Relaxed crystal structures

Rh4AlSi3 (R3), relaxed in r2SCAN:
{"group": "R3", "cell": {"a": 6.642, "c": 8.218}, "sites": [["Rh", "3a", 0, 0, 0], ["Rh", "9b", 0.0217, 0.758, 0.4647], ["Al", "3a", 0, 0, 0.6929], ["Si", "9b", 0.0996, 0.3879, 0.9032]]}

LaRh2Al2 (P4/nmm), relaxed in r2SCAN:
{"group": "P4/nmm", "origin": 2, "cell": {"a": 4.317, "c": 10.123}, "sites": [["La", "2c", 0.25, 0.25, 0.24], ["Rh", "2a", 0.75, 0.25, 0], ["Rh", "2c", 0.25, 0.25, 0.63], ["Al", "2b", 0.75, 0.25, 0.5], ["Al", "2c", 0.25, 0.25, 0.883]]}

LiRh4Al3 (I4/mmm), relaxed in r2SCAN:
{"group": "I4/mmm", "cell": {"a": 4.18, "c": 11.8}, "sites": [["Li", "2a", 0, 0, 0], ["Rh", "8g", 0, 0.5, 0.1254], ["Al", "2b", 0, 0, 0.5], ["Al", "4e", 0, 0, 0.2462]]}

NbRh3Al2 (P4/mmm), relaxed in r2SCAN:
{"group": "P4/mmm", "cell": {"a": 2.902, "c": 9.98}, "sites": [["Nb", "1a", 0, 0, 0], ["Rh", "1d", 0.5, 0.5, 0.5], ["Rh", "2h", 0.5, 0.5, 0.1929], ["Al", "2g", 0, 0, 0.344]]}

NbRh3Al2 (P-3m1), relaxed in r2SCAN:
{"group": "P-3m1", "cell": {"a": 4.322, "c": 5.334}, "sites": [["Nb", "1a", 0, 0, 0], ["Al", "2d", "1/3", "2/3", 0.3374], ["Rh", "1b", 0, 0, 0.5], ["Rh", "2d", "1/3", "2/3", 0.8254]]}

SrRh2Al3 (Cmcm), relaxed in r2SCAN:
{"group": "Cmcm", "cell": {"a": 10.385, "b": 7.778, "c": 5.618}, "sites": [["Sr", "4c", 0, 0.1522, 0.25], ["Rh", "8e", 0.3041, 0, 0], ["Al", "4c", 0, 0.5624, 0.25], ["Al", "8g", 0.2013, 0.7771, 0.25]]}

SrRh2Al3 (P6/mmm), relaxed in r2SCAN:
{"group": "P6/mmm", "cell": {"a": 5.663, "c": 3.951}, "sites": [["Sr", "1a", 0, 0, 0], ["Rh", "2c", "1/3", "2/3", 0], ["Al", "3g", 0.5, 0, 0.5]]}

LiRh4Al3 (Im-3m), relaxed in r2SCAN:
{"group": "Im-3m", "cell": {"a": 5.909}, "sites": [["Li", "2a", 0, 0, 0], ["Al", "6b", 0, 0.5, 0.5], ["Rh", "8c", 0.25, 0.25, 0.25]]}
